Relaxed surfaces of ZrSc7N8 (Fm-3m)

Miller indices refer to the conventional cell with roughly a = 9.0 Å. A slab's termination, or an adsorbate's site, needn't be the most stable one. Unless it was free, the lattice is the bulk crystal's, which may come from another functional.

A (100) slab with N4Sc3Zr beyond the crystal's formula (N20Sc17Zr3), relaxed in r2SCAN:
40
Lattice="6.3735 0 0 0 6.3735 0 0 0 24.0135" pbc="T T F"
N 1.606 1.606 7.527
N 4.768 1.606 7.527
N 1.606 4.768 7.527
N 4.768 4.768 7.527
Sc 0 0 7.578
Sc 3.187 0 7.587
Sc 0 3.187 7.587
Zr 3.187 3.187 7.591
N 0 0 9.738
N 3.187 0 9.737
N 0 3.187 9.737
N 3.187 3.187 9.7
Sc 1.588 1.588 9.771
Sc 4.785 1.588 9.771
Sc 1.588 4.785 9.771
Sc 4.785 4.785 9.771
Zr 0 0 12.007
Sc 3.187 0 12.007
N 1.59 1.59 12.007
N 4.783 1.59 12.007
Sc 0 3.187 12.007
Sc 3.187 3.187 12.007
N 1.59 4.783 12.007
N 4.783 4.783 12.007
Sc 1.588 1.588 14.242
Sc 4.785 1.588 14.242
Sc 1.588 4.785 14.242
Sc 4.785 4.785 14.242
N 0 0 14.276
N 3.187 0 14.276
N 0 3.187 14.276
N 3.187 3.187 14.313
Sc 0 0 16.436
Sc 3.187 0 16.426
Sc 0 3.187 16.426
Zr 3.187 3.187 16.423
N 1.606 1.606 16.487
N 4.768 1.606 16.487
N 1.606 4.768 16.487
N 4.768 4.768 16.487

A (100) slab with N4Sc4 beyond the crystal's formula (N20Sc18Zr2), relaxed in r2SCAN:
40
Lattice="6.3735 0 0 0 6.3735 0 0 0 24.0352" pbc="T T F"
N 3.187 0 7.544
N 0 3.187 7.544
N 0 0 7.558
Sc 1.582 1.582 7.567
Sc 4.792 1.582 7.567
N 3.187 3.187 7.576
Sc 1.582 4.792 7.567
Sc 4.792 4.792 7.567
N 1.6 1.6 9.748
N 4.774 1.6 9.748
N 1.6 4.774 9.748
N 4.774 4.774 9.748
Sc 0 0 9.769
Sc 3.187 0 9.766
Sc 0 3.187 9.766
Zr 3.187 3.187 9.757
N 0 0 12.027
N 3.187 0 12.018
Sc 1.593 1.593 12.018
Sc 4.78 1.593 12.018
N 0 3.187 12.018
N 3.187 3.187 12.008
Sc 1.593 4.78 12.018
Sc 4.78 4.78 12.018
Zr 0 0 14.278
Sc 3.187 0 14.269
N 1.587 1.587 14.287
N 4.787 1.587 14.287
Sc 0 3.187 14.269
Sc 3.187 3.187 14.267
N 1.587 4.787 14.287
N 4.787 4.787 14.287
N 0 0 16.459
N 3.187 0 16.492
Sc 1.605 1.605 16.469
Sc 4.769 1.605 16.469
N 0 3.187 16.492
N 3.187 3.187 16.477
Sc 1.605 4.769 16.469
Sc 4.769 4.769 16.469

A (100) slab with N6Sc8 beyond the crystal's formula (N38Sc36Zr4), relaxed in r2SCAN:
78
Lattice="9.0135 0 0 0 9.0135 0 0 0 24.0352" pbc="T T F"
N 4.517 0.009 7.545
N 9.005 0.008 7.526
N 2.253 2.253 7.542
N 4.516 4.499 7.526
N 9.003 4.498 7.545
N 2.253 6.76 7.546
N 6.76 6.76 7.545
Sc 0.123 2.236 7.552
Sc 4.383 2.271 7.552
Sc 2.266 4.542 7.584
Sc 6.743 4.631 7.553
Sc 4.472 6.748 7.586
Sc 0.035 6.772 7.586
Sc 6.777 8.89 7.553
Sc 2.241 8.978 7.584
N 2.262 -0.001 9.745
N 6.754 0.003 9.727
N 4.509 2.247 9.725
N 9.011 2.259 9.725
N 2.245 4.507 9.745
N 6.766 4.504 9.727
N 0.001 6.752 9.747
N 4.506 6.768 9.747
Zr 4.513 0.007 9.763
Sc 9.008 0.006 9.77
Sc 2.253 2.253 9.8
Sc 6.76 2.253 9.834
Sc 4.512 4.501 9.77
Zr 9.007 4.5 9.763
Sc 2.253 6.76 9.792
Sc 6.76 6.76 9.801
Sc 2.253 0 12.018
N 4.509 0 12.009
Sc 6.76 0 12.018
N 9.011 0 12.026
Sc 0.006 2.253 12.022
N 2.253 2.253 12.016
Sc 4.501 2.254 12.022
N 6.76 2.253 12.003
Sc 2.253 4.507 12.018
N 4.509 4.507 12.026
Sc 6.76 4.507 12.018
N 9.011 4.507 12.009
Sc 0.006 6.759 12.013
N 2.253 6.76 12.02
Sc 4.501 6.761 12.013
N 6.76 6.76 12.032
Sc 2.253 2.253 14.243
Sc 6.76 2.253 14.235
Sc 2.253 6.76 14.236
Sc 6.76 6.76 14.201
N 2.245 0.001 14.29
N 0.001 2.245 14.288
N 4.506 2.262 14.288
N 2.262 4.506 14.29
Zr 4.513 4.514 14.272
N 6.754 4.509 14.308
Sc 9.008 4.513 14.265
N 4.509 6.754 14.31
N 9.011 6.766 14.31
Sc 4.512 9.008 14.265
N 6.766 9.011 14.308
Zr 9.007 9.006 14.272
Sc 4.472 2.241 16.45
Sc 0.035 2.266 16.45
Sc 2.266 0.035 16.451
Sc 6.743 0.124 16.482
N 2.253 2.253 16.489
N 6.76 2.253 16.49
Sc 6.777 4.383 16.482
Sc 2.241 4.472 16.451
N 4.517 4.516 16.49
N 9.005 4.515 16.509
Sc 0.123 6.743 16.483
N 2.253 6.76 16.493
Sc 4.383 6.778 16.483
N 4.516 9.005 16.509
N 9.003 9.004 16.49

A (100) slab with Sc4 beyond the crystal's formula (N24Sc25Zr3), relaxed in r2SCAN:
52
Lattice="6.3735 0 0 0 6.3735 0 0 0 28.5203" pbc="T T F"
N 0 0 7.519
N 3.187 0 7.517
Sc 1.604 1.487 7.567
Sc 4.77 1.487 7.567
Sc 1.604 4.887 7.567
Sc 4.77 4.887 7.567
N 1.59 1.599 9.705
N 4.783 1.599 9.705
N 1.59 4.774 9.705
N 4.783 4.774 9.705
Zr 0 0 9.796
Sc 3.187 0 9.806
Sc 0 3.187 9.838
Sc 3.187 3.187 9.836
N 0 0 12.001
N 3.187 0 12.001
Sc 1.593 1.586 12.033
Sc 4.78 1.586 12.033
N 0 3.187 11.991
N 3.187 3.187 12
Sc 1.593 4.787 12.033
Sc 4.78 4.787 12.033
Sc 0 0 14.26
Sc 3.187 0 14.26
N 1.599 1.601 14.26
N 4.775 1.601 14.26
Sc 0 3.187 14.26
Zr 3.187 3.187 14.26
N 1.599 4.773 14.26
N 4.775 4.773 14.26
N 0 0 16.519
N 3.187 0 16.519
Sc 1.593 1.586 16.487
Sc 4.78 1.586 16.487
N 0 3.187 16.53
N 3.187 3.187 16.52
Sc 1.593 4.787 16.487
Sc 4.78 4.787 16.487
Zr 0 0 18.724
Sc 3.187 0 18.715
Sc 0 3.187 18.682
Sc 3.187 3.187 18.684
N 1.59 1.599 18.815
N 4.783 1.599 18.815
N 1.59 4.774 18.815
N 4.783 4.774 18.815
N 0 0 21.001
N 3.187 0 21.003
Sc 1.604 1.487 20.953
Sc 4.77 1.487 20.953
Sc 1.604 4.887 20.953
Sc 4.77 4.887 20.953

A (100) slab with N4Sc8 beyond the crystal's formula (N36Sc36Zr4), relaxed in r2SCAN:
76
Lattice="6.3735 0 0 0 12.7471 0 0 0 24.0352" pbc="T T F"
N 0 0.002 7.546
N 0 3.188 7.528
N 3.187 3.193 7.534
Sc 1.582 8.154 7.539
Sc 4.791 8.154 7.539
N 0 9.558 7.511
N 3.187 9.553 7.519
N 3.187 0.003 7.551
Sc 1.588 1.529 7.606
Sc 4.786 1.529 7.606
Sc 1.583 4.591 7.555
Sc 4.79 4.591 7.555
Sc 1.587 11.226 7.594
Sc 4.787 11.226 7.594
N 1.597 4.777 9.703
N 4.776 4.777 9.703
N 1.599 7.97 9.685
N 4.774 7.97 9.685
N 1.598 11.152 9.746
N 4.776 11.152 9.746
Sc 0 0.004 9.813
Sc 3.187 0.003 9.81
N 1.596 1.595 9.761
N 4.778 1.595 9.761
Sc 0 3.173 9.813
Zr 3.187 3.174 9.816
Sc 0 6.369 9.809
Sc 3.187 6.37 9.815
Sc 0 9.575 9.795
Zr 3.187 9.574 9.795
N 0 0 12.034
N 3.187 0.002 12.034
Sc 1.596 1.59 12.033
Sc 4.778 1.59 12.033
N 0 3.188 12.046
N 3.187 3.186 12.044
Sc 1.593 4.78 12.018
Sc 4.78 4.78 12.018
N 0 6.374 11.991
N 3.187 6.372 11.989
Sc 1.591 7.971 12.002
Sc 4.783 7.971 12.002
N 0 9.558 12.002
N 3.187 9.561 12.001
Sc 1.593 11.154 12.018
Sc 4.78 11.154 12.018
Sc 0 3.19 14.22
Sc 3.187 3.192 14.226
Zr 0 6.386 14.219
Sc 3.187 6.388 14.222
Sc 0 9.558 14.225
Sc 3.187 9.556 14.222
Zr 0 12.733 14.241
Sc 3.187 12.732 14.241
N 1.589 4.784 14.332
N 4.784 4.784 14.332
N 1.591 7.965 14.274
N 4.783 7.965 14.274
N 1.589 11.156 14.29
N 4.784 11.156 14.29
N 1.587 1.59 14.351
N 4.786 1.59 14.351
Sc 1.599 8.031 16.429
Sc 4.774 8.031 16.429
Sc 1.6 11.082 16.441
Sc 4.773 11.082 16.441
N 0 0.008 16.516
N 3.187 0.002 16.524
Sc 1.604 1.407 16.496
Sc 4.769 1.407 16.496
Sc 1.603 4.969 16.48
Sc 4.77 4.969 16.48
N 0 6.368 16.501
N 3.187 6.372 16.507
N 0 9.558 16.484
N 3.187 9.558 16.489
